Relaxed structures from a DFT study of these cases:
- bis(ethylcyclopentadienyl)ruthenium adsorbed on amorphous InGaZnO4 with 6.9 OH per nm²
- the reaction O-H* + Ru(EtCp)2 → O-Ru(EtCp)* + EtCpH (Ru(EtCp)2 = bis(ethylcyclopentadienyl)ruthenium) on amorphous InGaZnO4 with 6.9 OH per nm²
- the reaction Ru(EtCp)2 → Ru(EtCp)* + EtCp* (Ru(EtCp)2 = bis(ethylcyclopentadienyl)ruthenium) on amorphous InGaZnO4 with 6.9 OH per nm²

They can include metastable forms and reference structures, such as a clean host or a free molecule. Learned potentials proposed many of the starting structures, and made any amorphous part.

A slab (C14Ga12H32In12O55RuZn12), relaxed in r2SCAN+rVV10 with the first 49 atoms held:
138
Lattice="10.829 0 0 0.3179 10.7511 0 0 0 35" pbc="T T F"
H 6.159 1.301 6.038
H 9.985 6.903 6
O 6.706 1.677 6.732
H 1.832 8.44 6.737
O 10.09 6.826 6.95
O 8.868 9.608 7.05
H 6.772 5.285 7.134
O 2.513 8.651 7.381
H 3.297 10.146 7.561
Zn 3.717 7.121 7.902
Zn 6.086 3.032 8.03
O 6.423 4.947 7.963
O 2.601 5.678 8.016
In 7.698 0.346 8.124
Zn 0.766 6.134 8.088
Ga 9.493 8.29 8.071
O 3.888 10.652 8.162
O 5.386 7.717 8.442
O 4.489 2.702 9.114
O 0.259 7.92 9.051
O 1.716 3.176 9.243
Zn 1.709 9.127 9.236
Ga 4.83 9.322 9.173
O 7.258 2.042 9.269
In 2.622 1.39 9.402
H 9.552 5.044 9.396
O 10.501 5.272 9.447
O 8.415 7.617 9.45
O 6.345 10.305 9.376
In 3.377 4.463 9.578
In 6.727 6.307 9.645
O 9.246 10.39 9.787
O 0.994 0.127 9.881
O 3.435 8.628 10.243
In 5.629 1.426 10.6
O 8.09 4.944 10.619
O 4.987 5.459 10.582
Ga 10.218 0.599 10.681
O 9.913 2.411 10.734
Zn 8.079 2.971 10.749
In 10.23 7.105 10.838
In 7.68 9.351 10.783
In 0.573 3.853 10.89
O 3.678 0.929 11.12
O 2.184 5.177 11.183
Zn 4.381 7.154 11.381
O 6.286 7.765 11.385
O 6.467 2.804 11.964
Zn 2.419 8.978 11.968
O 0.567 8.503 11.881
O 6.588 0.078 11.969
O 1.535 2.356 12.118
O 10.4 5.54 12.214
Zn 5.673 4.576 12.286
Ga 8.676 4.986 12.432
O 8.77 8.321 12.429
O 9.96 0.344 12.52
Ga 2.89 1.194 12.862
O 3.295 7.32 12.903
Ga 7.125 7.55 13.096
Ga 10.276 9.336 13.075
O 8.907 3.305 13.183
O 7.179 5.718 13.212
In 2.297 5.436 13.277
O 3.034 10.111 13.33
In 10.75 2.175 13.445
In 6.519 1.251 13.597
O 4.247 4.6 13.64
O 4.443 1.652 13.874
O 5.99 8.502 14.179
Zn 4.09 8.613 14.15
O 1.631 1.347 14.462
O 0.966 4.068 14.528
Ga 4.717 3.253 14.758
O 1.308 6.595 14.825
O 10.802 9.632 14.82
O 6.586 2.937 15.019
Ga 8.387 3.353 14.979
O 7.39 0.036 15.08
Zn 1.88 10.302 15.175
H 1.847 7.275 15.282
O 9.711 2.095 15.414
O 8.368 7.889 15.362
O 9.098 4.921 15.549
Ga 7.028 9.155 15.565
Zn 9.2 0.302 15.726
Ga 0.187 5.351 15.74
O 2.902 8.699 15.735
In 1.519 2.583 16.095
O 3.6 3.233 16.247
Zn 10.265 8.412 16.202
Ga 8.461 6.393 16.471
H 3.355 8.739 16.584
O 10.281 6.682 16.927
O 1.397 0.687 17.017
H 6.282 1.92 17.092
H 4.008 3.11 17.13
O 6.178 8.912 17.148
O 0.851 4.246 17.197
O 9.88 10.013 17.342
H 3.841 0.759 17.364
H 0.63 0.455 17.557
H 8.696 2.539 17.646
O 7.1 6.186 17.606
H 6.009 9.721 17.645
H 6.645 7.045 17.667
C 5.887 1.474 17.994
H 0.266 4.227 17.96
H 9.162 9.903 17.974
C 4.595 0.861 18.13
H 2.933 4.554 18.333
C 8.473 2.922 18.645
H 7.747 3.734 18.554
H 5.506 5.257 18.809
H 9.402 3.341 19.044
C 6.576 1.351 19.244
C 3.508 4.314 19.214
C 4.484 0.354 19.46
H 8.654 0.959 19.502
C 4.852 4.713 19.479
C 7.966 1.813 19.559
Ru 4.753 2.522 19.553
H 3.953 10.576 19.864
C 5.701 0.657 20.143
C 3.025 3.603 20.353
H 2.041 3.174 20.468
H 7.993 2.145 20.6
C 5.203 4.271 20.793
H 7.311 4.494 20.776
H 5.932 0.402 21.167
C 4.067 3.579 21.326
C 6.491 4.566 21.495
H 6.474 5.615 21.816
H 4.008 3.119 22.3
H 6.712 2.621 22.429
C 6.757 3.677 22.703
H 7.741 3.879 23.127
H 6.018 3.845 23.489

A slab (C14Ga12H32In12O55RuZn12), relaxed in r2SCAN+rVV10 with the first 49 atoms held:
138
Lattice="10.829 0 0 0.3179 10.7511 0 0 0 35" pbc="T T F"
H 6.159 1.301 6.038
H 9.985 6.903 6
O 6.706 1.677 6.732
H 1.832 8.44 6.737
O 10.09 6.826 6.95
O 8.868 9.608 7.05
H 6.772 5.285 7.134
O 2.513 8.651 7.381
H 3.297 10.146 7.561
Zn 3.717 7.121 7.902
Zn 6.086 3.032 8.03
O 6.423 4.947 7.963
O 2.601 5.678 8.016
In 7.698 0.346 8.124
Zn 0.766 6.134 8.088
Ga 9.493 8.29 8.071
O 3.888 10.652 8.162
O 5.386 7.717 8.442
O 4.489 2.702 9.114
O 0.259 7.92 9.051
O 1.716 3.176 9.243
Zn 1.709 9.127 9.236
Ga 4.83 9.322 9.173
O 7.258 2.042 9.269
In 2.622 1.39 9.402
H 9.552 5.044 9.396
O 10.501 5.272 9.447
O 8.415 7.617 9.45
O 6.345 10.305 9.376
In 3.377 4.463 9.578
In 6.727 6.307 9.645
O 9.246 10.39 9.787
O 0.994 0.127 9.881
O 3.435 8.628 10.243
In 5.629 1.426 10.6
O 8.09 4.944 10.619
O 4.987 5.459 10.582
Ga 10.218 0.599 10.681
O 9.913 2.411 10.734
Zn 8.079 2.971 10.749
In 10.23 7.105 10.838
In 7.68 9.351 10.783
In 0.573 3.853 10.89
O 3.678 0.929 11.12
O 2.184 5.177 11.183
Zn 4.381 7.154 11.381
O 6.286 7.765 11.385
O 6.467 2.804 11.964
Zn 2.419 8.978 11.968
O 0.568 8.502 11.882
O 6.585 0.076 11.969
O 1.533 2.353 12.117
O 10.401 5.542 12.215
Zn 5.674 4.576 12.286
Ga 8.677 4.988 12.431
O 8.77 8.322 12.427
O 9.96 0.343 12.52
Ga 2.888 1.193 12.861
O 3.293 7.321 12.902
Ga 7.127 7.551 13.1
Ga 10.276 9.336 13.074
O 8.907 3.303 13.175
O 7.178 5.718 13.212
In 2.298 5.436 13.277
O 3.033 10.111 13.331
In 10.748 2.173 13.444
In 6.511 1.248 13.598
O 4.248 4.603 13.64
O 4.436 1.655 13.881
O 5.986 8.502 14.179
Zn 4.087 8.612 14.15
O 1.626 1.343 14.462
O 0.974 4.068 14.522
Ga 4.714 3.258 14.761
O 1.32 6.586 14.838
O 10.8 9.631 14.82
O 6.583 2.939 15.011
Ga 8.383 3.351 14.969
O 7.384 0.032 15.078
Zn 1.878 10.299 15.176
H 1.853 7.273 15.293
O 8.363 7.881 15.342
O 9.701 2.091 15.409
O 9.1 4.919 15.53
Ga 7.027 9.151 15.566
Zn 9.194 0.3 15.729
Ga 0.186 5.344 15.737
O 2.9 8.696 15.735
In 1.534 2.584 16.09
Zn 10.26 8.407 16.197
O 3.601 3.26 16.259
Ga 8.456 6.387 16.455
H 3.349 8.737 16.587
O 10.274 6.678 16.916
O 1.425 0.686 17.02
H 6.394 1.895 17.029
H 4.022 3.105 17.132
O 0.78 4.202 17.207
O 6.202 8.893 17.158
H 3.95 0.757 17.345
O 9.867 10.005 17.339
H 0.666 0.465 17.575
H 8.846 2.663 17.641
O 7.095 6.147 17.583
H 6.645 7.004 17.678
H 6.043 9.698 17.665
H 10.89 4.071 17.835
C 6.008 1.468 17.944
H 9.146 9.896 17.966
C 4.71 0.873 18.105
H 4.976 5.212 18.186
H 7.767 3.779 18.508
C 8.546 3.024 18.63
H 2.524 4.18 18.679
H 9.412 3.512 19.086
C 4.654 4.716 19.089
C 6.701 1.379 19.195
H 8.797 1.043 19.434
C 3.368 4.148 19.351
C 4.603 0.404 19.451
C 8.08 1.871 19.515
Ru 4.897 2.568 19.473
H 1.708 1.564 19.78
H 0.75 3.043 19.8
H 4.072 10.642 19.877
C 5.826 0.715 20.118
C 5.461 4.525 20.248
C 1.22 2.29 20.435
H 6.484 4.853 20.357
H 8.093 2.179 20.565
C 3.375 3.591 20.669
H 0.428 1.787 20.992
H 6.059 0.496 21.149
C 4.675 3.834 21.219
C 2.229 2.937 21.376
H 1.72 3.689 21.992
H 2.625 2.191 22.071
H 5 3.535 22.205

A slab (C14Ga12H32In12O55RuZn12), relaxed in r2SCAN+rVV10 with the first 49 atoms held:
138
Lattice="10.829 0 0 0.3179 10.7511 0 0 0 35" pbc="T T F"
H 6.159 1.301 6.038
H 9.985 6.903 6
O 6.706 1.677 6.732
H 1.832 8.44 6.737
O 10.09 6.826 6.95
O 8.868 9.608 7.05
H 6.772 5.285 7.134
O 2.513 8.651 7.381
H 3.297 10.146 7.561
Zn 3.717 7.121 7.902
Zn 6.086 3.032 8.03
O 6.423 4.947 7.963
O 2.601 5.678 8.016
In 7.698 0.346 8.124
Zn 0.766 6.134 8.088
Ga 9.493 8.29 8.071
O 3.888 10.652 8.162
O 5.386 7.717 8.442
O 4.489 2.702 9.114
O 0.259 7.92 9.051
O 1.716 3.176 9.243
Zn 1.709 9.127 9.236
Ga 4.83 9.322 9.173
O 7.258 2.042 9.269
In 2.622 1.39 9.402
H 9.552 5.044 9.396
O 10.501 5.272 9.447
O 8.415 7.617 9.45
O 6.345 10.305 9.376
In 3.377 4.463 9.578
In 6.727 6.307 9.645
O 9.246 10.39 9.787
O 0.994 0.127 9.881
O 3.435 8.628 10.243
In 5.629 1.426 10.6
O 8.09 4.944 10.619
O 4.987 5.459 10.582
Ga 10.218 0.599 10.681
O 9.913 2.411 10.734
Zn 8.079 2.971 10.749
In 10.23 7.105 10.838
In 7.68 9.351 10.783
In 0.573 3.853 10.89
O 3.678 0.929 11.12
O 2.184 5.177 11.183
Zn 4.381 7.154 11.381
O 6.286 7.765 11.385
O 6.467 2.804 11.964
Zn 2.419 8.978 11.968
O 0.568 8.503 11.881
O 6.585 0.076 11.97
O 1.533 2.354 12.116
O 10.401 5.542 12.215
Zn 5.674 4.576 12.286
Ga 8.676 4.988 12.431
O 8.77 8.322 12.428
O 9.959 0.343 12.52
Ga 2.889 1.193 12.861
O 3.295 7.32 12.902
Ga 7.126 7.551 13.1
Ga 10.275 9.336 13.074
O 8.906 3.305 13.18
O 7.178 5.718 13.212
In 2.3 5.435 13.277
O 3.036 10.11 13.33
In 10.747 2.174 13.443
In 6.514 1.25 13.597
O 4.249 4.601 13.64
O 4.438 1.654 13.879
Zn 4.09 8.611 14.15
O 5.988 8.499 14.184
O 1.626 1.342 14.458
O 0.97 4.067 14.523
Ga 4.715 3.255 14.762
O 1.326 6.583 14.838
O 10.803 9.631 14.819
O 6.583 2.936 15.017
Ga 8.384 3.351 14.976
O 7.389 0.033 15.075
Zn 1.881 10.298 15.173
H 1.858 7.271 15.292
O 9.705 2.092 15.411
O 8.367 7.883 15.352
O 9.1 4.917 15.545
Ga 7.031 9.152 15.568
Zn 9.199 0.299 15.726
Ga 0.19 5.344 15.74
O 2.902 8.695 15.734
In 1.528 2.582 16.087
Zn 10.267 8.41 16.199
O 3.594 3.257 16.253
Ga 8.466 6.391 16.466
H 3.346 8.735 16.588
O 10.286 6.681 16.917
O 1.421 0.684 17.014
H 6.392 1.853 17.074
H 4.012 3.123 17.131
O 0.789 4.204 17.209
O 6.209 8.919 17.167
O 9.87 10.008 17.34
H 3.915 0.789 17.385
H 0.665 0.457 17.572
O 7.121 6.161 17.614
H 6.03 9.736 17.646
H 8.836 2.539 17.696
H 6.668 7.016 17.709
H 10.92 4.091 17.862
C 5.981 1.466 17.996
H 9.146 9.895 17.963
H 4.965 5.228 18.05
C 4.665 0.909 18.153
H 7.885 3.751 18.58
C 8.594 2.927 18.689
H 2.508 4.258 18.665
C 4.66 4.779 18.983
H 9.516 3.327 19.123
C 6.65 1.394 19.262
C 3.374 4.25 19.309
C 4.522 0.487 19.51
Ru 4.879 2.647 19.475
H 8.717 0.962 19.553
C 8.044 1.829 19.594
H 3.649 0.016 19.935
C 5.495 4.633 20.128
C 5.743 0.782 20.187
H 6.523 4.956 20.193
H 8.053 2.167 20.634
C 3.421 3.776 20.653
H 5.961 0.58 21.225
H 2.602 3.324 21.19
C 4.736 4.011 21.171
H 6.28 3.459 22.511
C 5.223 3.738 22.56
H 4.409 1.738 22.727
H 5.185 4.673 23.131
C 4.433 2.667 23.299
H 3.401 2.981 23.465
H 4.875 2.461 24.275

A slab (C14Ga12H32In12O55RuZn12), relaxed in r2SCAN+rVV10 with the first 49 atoms held:
138
Lattice="10.829 0 0 0.3179 10.7511 0 0 0 35" pbc="T T F"
H 6.159 1.301 6.038
H 9.985 6.903 6
O 6.706 1.677 6.732
H 1.832 8.44 6.737
O 10.09 6.826 6.95
O 8.868 9.608 7.05
H 6.772 5.285 7.134
O 2.513 8.651 7.381
H 3.297 10.146 7.561
Zn 3.717 7.121 7.902
Zn 6.086 3.032 8.03
O 6.423 4.947 7.963
O 2.601 5.678 8.016
In 7.698 0.346 8.124
Zn 0.766 6.134 8.088
Ga 9.493 8.29 8.071
O 3.888 10.652 8.162
O 5.386 7.717 8.442
O 4.489 2.702 9.114
O 0.259 7.92 9.051
O 1.716 3.176 9.243
Zn 1.709 9.127 9.236
Ga 4.83 9.322 9.173
O 7.258 2.042 9.269
In 2.622 1.39 9.402
H 9.552 5.044 9.396
O 10.501 5.272 9.447
O 8.415 7.617 9.45
O 6.345 10.305 9.376
In 3.377 4.463 9.578
In 6.727 6.307 9.645
O 9.246 10.39 9.787
O 0.994 0.127 9.881
O 3.435 8.628 10.243
In 5.629 1.426 10.6
O 8.09 4.944 10.619
O 4.987 5.459 10.582
Ga 10.218 0.599 10.681
O 9.913 2.411 10.734
Zn 8.079 2.971 10.749
In 10.23 7.105 10.838
In 7.68 9.351 10.783
In 0.573 3.853 10.89
O 3.678 0.929 11.12
O 2.184 5.177 11.183
Zn 4.381 7.154 11.381
O 6.286 7.765 11.385
O 6.467 2.804 11.964
Zn 2.419 8.978 11.968
O 0.56 8.506 11.874
O 6.575 0.076 11.975
O 1.561 2.388 12.145
Zn 5.389 4.348 12.156
O 10.411 5.529 12.189
O 8.767 8.375 12.437
O 10.005 0.345 12.526
Ga 8.696 4.969 12.451
Ga 2.897 1.2 12.902
O 3.286 7.309 12.881
Ga 7.112 7.676 13.055
Ga 10.306 9.346 13.105
O 8.915 3.305 13.207
In 2.254 5.418 13.282
O 3.061 10.114 13.302
In 10.781 2.178 13.478
O 7.468 5.913 13.502
In 6.453 1.196 13.644
O 4.236 4.611 13.633
O 4.429 1.761 13.9
O 5.943 8.476 14.185
Zn 4.029 8.602 14.162
O 1.627 1.276 14.484
O 0.885 4.021 14.564
Ga 4.824 3.362 14.845
O 1.297 6.534 14.762
O 10.708 9.507 14.885
O 6.641 2.862 14.996
Ga 8.45 3.23 15.032
O 7.686 10.704 15.067
H 1.774 7.244 15.233
Zn 1.782 10.239 15.258
O 9.73 1.975 15.42
Ga 7.653 6.051 15.478
Ga 6.871 9.175 15.641
O 9.003 4.842 15.688
O 8.119 7.801 15.679
O 2.878 8.675 15.738
Zn 9.18 0.198 15.756
Ga 0.179 5.344 15.85
O 6.027 5.427 16.047
In 1.559 2.524 16.113
O 3.665 3.202 16.303
Zn 10.045 8.235 16.345
H 5.475 6.155 16.355
H 3.401 8.806 16.54
H 3.731 3.933 16.928
O 1.405 0.62 17.026
O 10.606 6.653 17.017
O 5.659 9.257 16.983
O 0.922 4.14 17.192
O 9.738 9.916 17.374
H 5.589 10.132 17.374
H 0.694 0.419 17.647
H 0.746 4.339 18.135
H 9.066 9.89 18.06
H 1.979 6.219 18.191
H 9.446 4.468 18.317
H 6.904 5.808 18.602
H 9.031 7.154 18.731
H 6.559 7.523 18.864
H 0.418 8.308 18.96
C 2.059 6.108 19.262
C 7.012 6.634 19.31
C 9.535 4.514 19.393
H 1.922 9.059 19.442
H 2.982 4.081 19.571
C 8.489 6.868 19.639
C 1.091 8.444 19.812
H 10.378 2.514 19.966
C 2.565 4.985 19.989
C 9.138 5.637 20.182
H 6.442 6.373 20.205
C 1.626 7.1 20.193
C 10.019 3.488 20.264
H 8.586 7.686 20.359
Ru 0.453 5.262 20.496
H 10.762 10.104 20.581
C 0.386 9.179 20.943
C 2.445 5.278 21.381
H 10.427 8.559 21.376
C 1.864 6.578 21.506
C 9.92 3.971 21.604
C 9.377 5.293 21.551
H 1.081 9.443 21.743
H 2.745 4.635 22.195
H 9.177 5.929 22.401
H 1.642 7.079 22.435
H 10.199 3.433 22.496

A slab (C14Ga12H32In12O55RuZn12), relaxed in r2SCAN+rVV10 with the first 49 atoms held:
138
Lattice="10.829 0 0 0.3179 10.7511 0 0 0 35" pbc="T T F"
H 6.159 1.301 6.038
H 9.985 6.903 6
O 6.706 1.677 6.732
H 1.832 8.44 6.737
O 10.09 6.826 6.95
O 8.868 9.608 7.05
H 6.772 5.285 7.134
O 2.513 8.651 7.381
H 3.297 10.146 7.561
Zn 3.717 7.121 7.902
Zn 6.086 3.032 8.03
O 6.423 4.947 7.963
O 2.601 5.678 8.016
In 7.698 0.346 8.124
Zn 0.766 6.134 8.088
Ga 9.493 8.29 8.071
O 3.888 10.652 8.162
O 5.386 7.717 8.442
O 4.489 2.702 9.114
O 0.259 7.92 9.051
O 1.716 3.176 9.243
Zn 1.709 9.127 9.236
Ga 4.83 9.322 9.173
O 7.258 2.042 9.269
In 2.622 1.39 9.402
H 9.552 5.044 9.396
O 10.501 5.272 9.447
O 8.415 7.617 9.45
O 6.345 10.305 9.376
In 3.377 4.463 9.578
In 6.727 6.307 9.645
O 9.246 10.39 9.787
O 0.994 0.127 9.881
O 3.435 8.628 10.243
In 5.629 1.426 10.6
O 8.09 4.944 10.619
O 4.987 5.459 10.582
Ga 10.218 0.599 10.681
O 9.913 2.411 10.734
Zn 8.079 2.971 10.749
In 10.23 7.105 10.838
In 7.68 9.351 10.783
In 0.573 3.853 10.89
O 3.678 0.929 11.12
O 2.184 5.177 11.183
Zn 4.381 7.154 11.381
O 6.286 7.765 11.385
O 6.467 2.804 11.964
Zn 2.419 8.978 11.968
O 0.568 8.502 11.881
O 6.585 0.077 11.969
O 1.534 2.354 12.117
O 10.4 5.54 12.215
Zn 5.674 4.577 12.286
Ga 8.676 4.987 12.432
O 8.771 8.322 12.424
O 9.96 0.343 12.519
Ga 2.889 1.194 12.861
O 3.294 7.321 12.902
Ga 7.129 7.552 13.103
Ga 10.274 9.336 13.072
O 8.905 3.302 13.178
O 7.177 5.718 13.212
In 2.299 5.436 13.276
O 3.033 10.112 13.33
In 10.747 2.173 13.443
In 6.512 1.25 13.596
O 4.247 4.6 13.64
O 4.437 1.654 13.881
Zn 4.088 8.613 14.149
O 5.985 8.505 14.182
O 1.627 1.345 14.461
O 0.972 4.067 14.524
Ga 4.715 3.256 14.762
O 1.315 6.589 14.83
O 10.8 9.632 14.818
O 6.583 2.936 15.018
Ga 8.383 3.348 14.973
O 7.39 0.034 15.071
Zn 1.875 10.3 15.171
H 1.848 7.276 15.284
O 8.363 7.873 15.321
O 9.706 2.092 15.412
O 9.1 4.915 15.533
Ga 7.036 9.152 15.561
Zn 9.197 0.302 15.73
Ga 0.186 5.346 15.735
O 2.893 8.696 15.731
In 1.526 2.586 16.09
Zn 10.26 8.408 16.191
O 3.597 3.257 16.256
Ga 8.456 6.388 16.447
H 3.33 8.73 16.589
O 10.273 6.681 16.912
O 1.408 0.688 17.014
H 6.367 1.861 17.062
H 4.012 3.1 17.131
O 0.799 4.218 17.205
O 6.258 8.903 17.178
H 3.896 0.766 17.332
O 9.842 9.995 17.337
H 0.662 0.468 17.585
O 7.103 6.154 17.583
H 8.787 2.529 17.691
H 6.665 7.016 17.69
H 6.052 9.714 17.656
H 0.123 4.128 17.884
H 9.102 9.871 17.94
C 5.958 1.433 17.967
C 4.647 0.86 18.103
H 5.136 5.194 18.262
H 7.85 3.714 18.625
H 2.599 4.282 18.599
C 8.559 2.885 18.699
H 9.489 3.27 19.129
C 4.731 4.704 19.135
C 6.631 1.318 19.229
C 3.406 4.199 19.311
C 4.509 0.384 19.444
H 8.702 0.901 19.512
Ru 4.849 2.542 19.492
C 8.021 1.759 19.574
H 3.958 10.643 19.853
C 5.729 0.663 20.131
C 5.456 4.448 20.336
H 6.486 4.717 20.515
H 8.025 2.068 20.624
C 3.321 3.63 20.617
H 2.446 3.165 21.045
H 5.947 0.425 21.162
C 4.59 3.782 21.263
H 4.123 1.388 22.592
H 5.998 3.107 22.695
C 4.942 3.391 22.665
C 4.081 2.27 23.233
H 3.036 2.574 23.311
H 4.849 4.277 23.306
H 4.417 1.989 24.232

A slab (C14Ga12H32In12O55RuZn12), relaxed in r2SCAN+rVV10 with the first 49 atoms held:
138
Lattice="10.829 0 0 0.3179 10.7511 0 0 0 35" pbc="T T F"
H 6.159 1.301 6.038
H 9.985 6.903 6
O 6.706 1.677 6.732
H 1.832 8.44 6.737
O 10.09 6.826 6.95
O 8.868 9.608 7.05
H 6.772 5.285 7.134
O 2.513 8.651 7.381
H 3.297 10.146 7.561
Zn 3.717 7.121 7.902
Zn 6.086 3.032 8.03
O 6.423 4.947 7.963
O 2.601 5.678 8.016
In 7.698 0.346 8.124
Zn 0.766 6.134 8.088
Ga 9.493 8.29 8.071
O 3.888 10.652 8.162
O 5.386 7.717 8.442
O 4.489 2.702 9.114
O 0.259 7.92 9.051
O 1.716 3.176 9.243
Zn 1.709 9.127 9.236
Ga 4.83 9.322 9.173
O 7.258 2.042 9.269
In 2.622 1.39 9.402
H 9.552 5.044 9.396
O 10.501 5.272 9.447
O 8.415 7.617 9.45
O 6.345 10.305 9.376
In 3.377 4.463 9.578
In 6.727 6.307 9.645
O 9.246 10.39 9.787
O 0.994 0.127 9.881
O 3.435 8.628 10.243
In 5.629 1.426 10.6
O 8.09 4.944 10.619
O 4.987 5.459 10.582
Ga 10.218 0.599 10.681
O 9.913 2.411 10.734
Zn 8.079 2.971 10.749
In 10.23 7.105 10.838
In 7.68 9.351 10.783
In 0.573 3.853 10.89
O 3.678 0.929 11.12
O 2.184 5.177 11.183
Zn 4.381 7.154 11.381
O 6.286 7.765 11.385
O 6.467 2.804 11.964
Zn 2.419 8.978 11.968
O 0.567 8.499 11.894
O 6.564 0.067 11.988
O 1.57 2.391 12.157
Zn 5.386 4.356 12.153
O 10.417 5.526 12.203
Ga 8.694 4.976 12.442
O 9.994 0.346 12.534
O 8.771 8.381 12.453
Ga 2.905 1.195 12.883
O 3.29 7.303 12.9
Ga 7.113 7.684 13.046
Ga 10.308 9.344 13.112
O 8.919 3.315 13.233
In 2.251 5.427 13.272
O 3.054 10.108 13.324
In 10.768 2.171 13.452
O 7.482 5.925 13.531
In 6.498 1.219 13.639
O 4.239 4.608 13.653
O 4.438 1.72 13.91
O 5.978 8.484 14.218
Zn 4.064 8.587 14.152
O 1.596 1.276 14.485
O 0.936 4.042 14.561
O 1.213 6.58 14.746
Ga 4.801 3.315 14.824
O 10.763 9.528 14.89
O 6.647 2.911 15.013
Ga 8.464 3.266 15.05
O 7.729 10.735 15.086
H 1.706 7.263 15.234
Zn 1.855 10.225 15.184
O 9.772 2.037 15.471
Ga 7.698 6.106 15.472
Ga 6.924 9.199 15.649
O 9.074 4.897 15.688
O 8.217 7.848 15.68
Zn 9.224 0.247 15.771
Ga 0.186 5.333 15.806
O 2.965 8.707 15.785
In 1.556 2.541 16.086
O 6.132 5.597 16.237
O 3.665 3.208 16.315
Zn 10.045 8.321 16.346
H 3.589 8.902 16.501
H 5.686 6.381 16.579
H 3.74 3.98 16.888
O 10.681 6.712 17.027
O 5.675 9.144 16.973
O 1.381 0.669 17.084
O 0.955 4.193 17.207
O 9.586 9.934 17.401
H 2.02 0.514 17.787
H 2.849 6.733 17.769
H 5.964 9.573 17.782
H 10.312 10.253 17.948
H 0.44 4.22 18.03
H 9.142 4.232 18.205
H 1.596 9.07 18.197
H 8.481 6.81 18.43
C 2.374 7.028 18.692
H 10.068 2.087 18.75
C 1.692 8.263 18.912
Ru 0.233 6.734 19.04
C 9.299 4.824 19.096
H 2.611 4.254 19.164
C 8.959 6.214 19.199
H 0.717 2.5 19.622
C 10.542 2.084 19.735
C 2.225 6.215 19.857
H 10.651 1.04 20.039
C 2.83 4.861 20.047
H 3.921 4.986 20.064
C 1.128 8.22 20.235
C 9.52 4.314 20.413
C 9.157 6.576 20.553
H 0.563 9.011 20.707
C 9.724 2.871 20.758
C 1.492 6.967 20.826
H 8.741 2.391 20.853
H 8.938 7.547 20.974
H 1.286 4.088 21.349
C 2.375 4.15 21.313
C 9.441 5.381 21.299
H 2.78 3.138 21.357
H 10.187 2.795 21.747
H 1.202 6.617 21.803
H 2.711 4.682 22.204
H 9.624 5.334 22.364

A slab (Ga12H14In12O55Zn12), relaxed in r2SCAN+rVV10 with the first 49 atoms held:
105
Lattice="10.829 0 0 0.3179 10.7511 0 0 0 35" pbc="T T F"
H 6.159 1.301 6.038
H 9.985 6.903 6
O 6.706 1.677 6.732
H 1.832 8.44 6.737
O 10.09 6.826 6.95
O 8.868 9.608 7.05
H 6.772 5.285 7.134
O 2.513 8.651 7.381
H 3.297 10.146 7.561
Zn 3.717 7.121 7.902
Zn 6.086 3.032 8.03
O 6.423 4.947 7.963
O 2.601 5.678 8.016
In 7.698 0.346 8.124
Zn 0.766 6.134 8.088
Ga 9.493 8.29 8.071
O 3.888 10.652 8.162
O 5.386 7.717 8.442
O 4.489 2.702 9.114
O 0.259 7.92 9.051
O 1.716 3.176 9.243
Zn 1.709 9.127 9.236
Ga 4.83 9.322 9.173
O 7.258 2.042 9.269
In 2.622 1.39 9.402
H 9.552 5.044 9.396
O 10.501 5.272 9.447
O 8.415 7.617 9.45
O 6.345 10.305 9.376
In 3.377 4.463 9.578
In 6.727 6.307 9.645
O 9.246 10.39 9.787
O 0.994 0.127 9.881
O 3.435 8.628 10.243
In 5.629 1.426 10.6
O 8.09 4.944 10.619
O 4.987 5.459 10.582
Ga 10.218 0.599 10.681
O 9.913 2.411 10.734
Zn 8.079 2.971 10.749
In 10.23 7.105 10.838
In 7.68 9.351 10.783
In 0.573 3.853 10.89
O 3.678 0.929 11.12
O 2.184 5.177 11.183
Zn 4.381 7.154 11.381
O 6.286 7.765 11.385
O 6.467 2.804 11.964
Zn 2.419 8.978 11.968
O 0.566 8.505 11.879
O 6.587 0.078 11.97
O 1.541 2.362 12.116
O 10.399 5.536 12.211
Zn 5.674 4.577 12.292
Ga 8.677 4.976 12.435
O 8.77 8.319 12.438
O 9.964 0.344 12.522
Ga 2.894 1.192 12.863
O 3.296 7.317 12.902
Ga 7.121 7.545 13.084
Ga 10.279 9.337 13.08
O 8.906 3.296 13.195
O 7.184 5.716 13.215
In 2.301 5.429 13.279
O 3.046 10.108 13.326
In 10.754 2.181 13.442
In 6.534 1.26 13.596
O 4.257 4.605 13.658
O 4.446 1.649 13.882
Zn 4.098 8.611 14.148
O 6.001 8.489 14.178
O 1.633 1.341 14.452
O 0.957 4.066 14.524
Ga 4.728 3.241 14.763
O 1.329 6.588 14.837
O 10.812 9.62 14.823
O 6.596 2.936 15.015
Ga 8.398 3.348 15
O 7.429 0.037 15.056
Zn 1.895 10.296 15.183
H 1.862 7.279 15.287
O 9.741 2.108 15.441
O 9.111 4.925 15.549
O 8.365 7.921 15.451
Ga 7.019 9.181 15.56
Zn 9.23 0.304 15.72
Ga 0.199 5.355 15.747
O 2.915 8.688 15.732
In 1.489 2.561 16.093
Zn 10.269 8.415 16.229
O 3.613 3.171 16.272
Ga 8.46 6.382 16.491
H 3.392 8.76 16.566
H 3.718 3.906 16.886
O 10.284 6.675 16.943
O 1.411 0.673 17.009
O 6.037 9.099 17.085
O 0.956 4.281 17.188
O 9.963 10.041 17.344
H 0.629 0.417 17.52
O 7.054 6.072 17.544
H 5.915 9.956 17.501
H 6.573 6.898 17.688
H 0.466 4.32 18.014
H 9.311 9.972 18.046
